Relaxed structures: P6/mmm TiB2(0001) on R-3m Ca2Pt3O8(0001)

4 cells of TiB2(0001) on 1 of Ca2Pt3O8(0001), with [2-1-10] along [1-210]; the film is strained by +2.9% and +2.9% in the plane and −0.3% along its normal. The learned potential PET-MAD placed the film on the substrate, for up to three pairs of terminations. DFT then relaxed up to 6 Å on each side of the interface, with the rest of the substrate held and the rest of the film rigid, and the same atoms of each slab alone.

The interface (32 B, 10 Ca, 40 O, 15 Pt and 16 Ti atoms), relaxed in r2SCAN+rVV10:
113
Lattice="6.2275 0 0 -3.1138 5.3932 0 0 0 50.4" pbc="T T F"
Ca 6.223 0.005 6.999
O 1.746 1.011 7.643
O 4.475 1.016 7.64
O 3.114 3.379 7.642
O 0.001 3.599 7.719
Pt 3.113 0.012 8.708
Pt 1.563 2.697 8.708
Pt 4.664 2.698 8.707
O 3.111 1.802 9.697
O -0.001 1.978 9.783
O -1.403 4.41 9.786
O 1.402 4.41 9.784
Ca 0 0.002 10.967
Ca 0 3.596 11.574
O 0 1.61 12.721
O -1.72 4.588 12.721
O 1.72 4.588 12.721
O 3.114 1.798 12.848
Pt 1.557 0.899 13.812
Pt 4.671 0.899 13.812
Pt 3.114 3.595 13.812
O 0 0 14.776
O 3.114 0.188 14.904
O 1.72 2.603 14.904
O 4.508 2.603 14.904
Ca 0 3.595 16.037
Ca 3.114 1.798 16.69
O -1.394 2.791 17.824
O 1.394 2.791 17.824
O 0 5.205 17.824
O 0 0 17.951
Pt 0 1.798 18.915
Pt -1.557 4.494 18.915
Pt 1.557 4.494 18.915
O 0 3.595 19.879
O 1.394 0.805 20.007
O 4.833 0.805 20.007
O 3.114 3.783 20.007
Ca 3.114 1.798 21.14
Ca 0 0 21.793
O 1.72 0.993 22.927
O 4.508 0.993 22.927
O 3.114 3.408 22.927
O 0 3.595 23.055
Pt 3.114 0 24.018
Pt -1.557 2.697 24.018
Pt 1.557 2.697 24.018
O 3.114 1.798 24.982
O 0 1.986 25.11
O -1.394 4.4 25.11
O 1.394 4.4 25.11
Ca 3.114 5.361 26.401
Ca 0 3.602 26.744
O -1.769 4.503 28.049
O 1.766 4.512 28.049
O 3.111 1.49 28.514
O -0.003 2.111 28.473
Ca -0.001 4.686 29.411
Pt 3.112 4.487 29.508
Pt 1.555 1.832 29.693
Pt 4.666 1.832 29.697
O 3.109 1.622 31.129
O -0.003 1.914 31.184
O -1.61 4.511 31.215
O 1.608 4.511 31.216
Ti -0.003 0.011 32.331
Ti -1.558 2.779 32.344
Ti 1.553 2.778 32.345
Ti 3.11 0.035 32.414
B 1.549 0.944 33.896
B 4.673 0.943 33.896
B -0.003 3.628 33.912
B 3.111 3.636 33.9
B -0.002 1.839 33.961
B 3.112 1.844 33.962
B -1.563 4.536 33.98
B 1.559 4.536 33.979
Ti -0.002 0.043 35.544
Ti 3.111 0.044 35.536
Ti -1.559 2.735 35.54
Ti 1.554 2.735 35.54
B 1.554 0.94 37.124
B 4.668 0.94 37.124
B -0.002 1.839 37.124
B 3.111 1.839 37.124
B -0.003 3.636 37.124
B 3.111 3.636 37.124
B -1.559 4.535 37.124
B 1.554 4.535 37.124
Ti -0.003 0.041 38.728
Ti 3.111 0.041 38.728
Ti -1.559 2.737 38.728
Ti 1.554 2.737 38.728
B 1.554 0.939 40.322
B 4.668 0.939 40.322
B -0.003 1.838 40.322
B 3.111 1.838 40.322
B -0.003 3.636 40.322
B 3.111 3.636 40.322
B -1.56 4.534 40.322
B 1.554 4.534 40.322
Ti -0.004 0.039 41.947
Ti 3.11 0.039 41.947
Ti -1.561 2.736 41.947
Ti 1.553 2.736 41.947
B 1.551 0.938 43.386
B 4.665 0.938 43.386
B -0.004 1.837 43.386
B 3.11 1.837 43.386
B -0.006 3.635 43.386
B 3.108 3.635 43.386
B -1.56 4.533 43.386
B 1.553 4.533 43.386

The strained slab of P6/mmm TiB2(0001) alone (32 B and 16 Ti atoms), relaxed in r2SCAN+rVV10:
48
Lattice="6.2275 0 0 -3.1138 5.3932 0 0 0 24" pbc="T T F"
Ti -0.001 0.039 6.55
Ti 3.113 0.039 6.55
Ti -1.558 2.736 6.55
Ti 1.556 2.736 6.55
B 1.556 0.938 8.043
B 4.67 0.938 8.043
B -0.001 1.837 8.043
B 3.113 1.837 8.043
B -0.001 3.634 8.043
B 3.113 3.635 8.043
B -1.557 4.533 8.043
B 1.556 4.533 8.043
Ti 0 0.039 9.648
Ti 3.113 0.039 9.648
Ti -1.557 2.736 9.648
Ti 1.556 2.736 9.648
B 1.556 0.938 11.235
B 4.67 0.938 11.235
B 0 1.837 11.235
B 3.113 1.837 11.235
B 0 3.634 11.235
B 3.113 3.634 11.235
B -1.557 4.533 11.235
B 1.556 4.533 11.235
Ti 0 0.039 12.84
Ti 3.113 0.039 12.84
Ti -1.557 2.736 12.84
Ti 1.556 2.736 12.84
B 1.556 0.937 14.434
B 4.67 0.937 14.434
B -0.001 1.836 14.433
B 3.113 1.836 14.433
B -0.001 3.634 14.434
B 3.113 3.634 14.434
B -1.558 4.532 14.433
B 1.556 4.532 14.433
Ti -0.002 0.037 16.059
Ti 3.112 0.037 16.059
Ti -1.559 2.734 16.059
Ti 1.555 2.734 16.059
B 1.553 0.936 17.497
B 4.667 0.936 17.497
B -0.002 1.835 17.498
B 3.112 1.835 17.498
B -0.004 3.633 17.497
B 3.11 3.633 17.497
B -1.558 4.532 17.498
B 1.555 4.532 17.498
